Computed properties of Ag4HfTe3S (Cm)

This crystal was derived from Ag4TiTe4 (I-42m; itself a constructed crystal) by replacing 25% of the Te by S in an ordered pattern, then replacing Ti by Hf.

Method
We optimised the atoms and lattice with plane-wave HSE06 in our DFT code, keeping the symmetry. For comparison we relaxed it with r2SCAN (our DFT code) and r2SCAN+rVV10+SOC (our DFT code).

Computing times, on virtual CPUs of a shared AMD EPYC server
Method | k-points | One run
HSE06 (our DFT code) | 3×3×3 | 81 s on 2 CPUs
r2SCAN (our DFT code) | 6×6×6 | 2.4 min on 2 CPUs
mTASK (VASP) | 6×6×6 | not given
r2SCAN+rVV10+SOC (our DFT code) | 6×6×6 | 85 s on 16 CPUs
DD-RSH-CAM (VASP) | 3×3×3 | not given
One run is the wall time to compute the 9-atom cell from scratch, at fixed geometry with those k-points, plus any analysis of its bands, orbitals and charges, which differs between methods. One run of DD-RSH-CAM (VASP) leaves out the run for its permittivity. Semilocal runs correct the energies, forces and stresses of HSE06 (our DFT code) for a coarse k-mesh, and a single run's time leaves them out.

The formation energy's elemental references include the S8 molecule. The HSE06 k-mesh is coarse, which can put its gap about 0.05 eV off.

Structure
Monoclinic, Cm (No. 8), with a = 9.008 Å, b = 9.191 Å, c = 7.676 Å, β = 124.5°
Hf 2a (0.006, 0, 0.996)
Ag 4b (0.253, 0.245, 0.986), 2a (0.773, 0, 0.503), 2a (0.210, 0, 0.506)
S 2a (0.119, 0, 0.778)
Te 4b (0.128, 0.244, 0.250), 2a (0.630, 0, 0.744)

Stability
At 0 K, HSE06 finds no imaginary vibration at the zone centre, though the machine-learned potential SevenNet-0+D3(BJ) finds almost no stiffness against one strain.

Properties
Band gap (eV): HSE06 gives 2.01, r2SCAN gives 1.60, r2SCAN+rVV10+SOC gives 1.50
Formation energy (eV/atom): HSE06 gives −0.493, r2SCAN gives −0.433, r2SCAN+rVV10+SOC gives −0.390
Volume per atom (Å³): HSE06 gives 29.11, r2SCAN gives 28.55, r2SCAN+rVV10+SOC gives 27.79
Harmonic-mean electron mass (m_e): r2SCAN gives 0.382, r2SCAN+rVV10+SOC gives 0.393

In HSE06 the gap is indirect. LDA in the program VASP disagrees on the harmonic-mean electron mass, giving 0.274 m_e.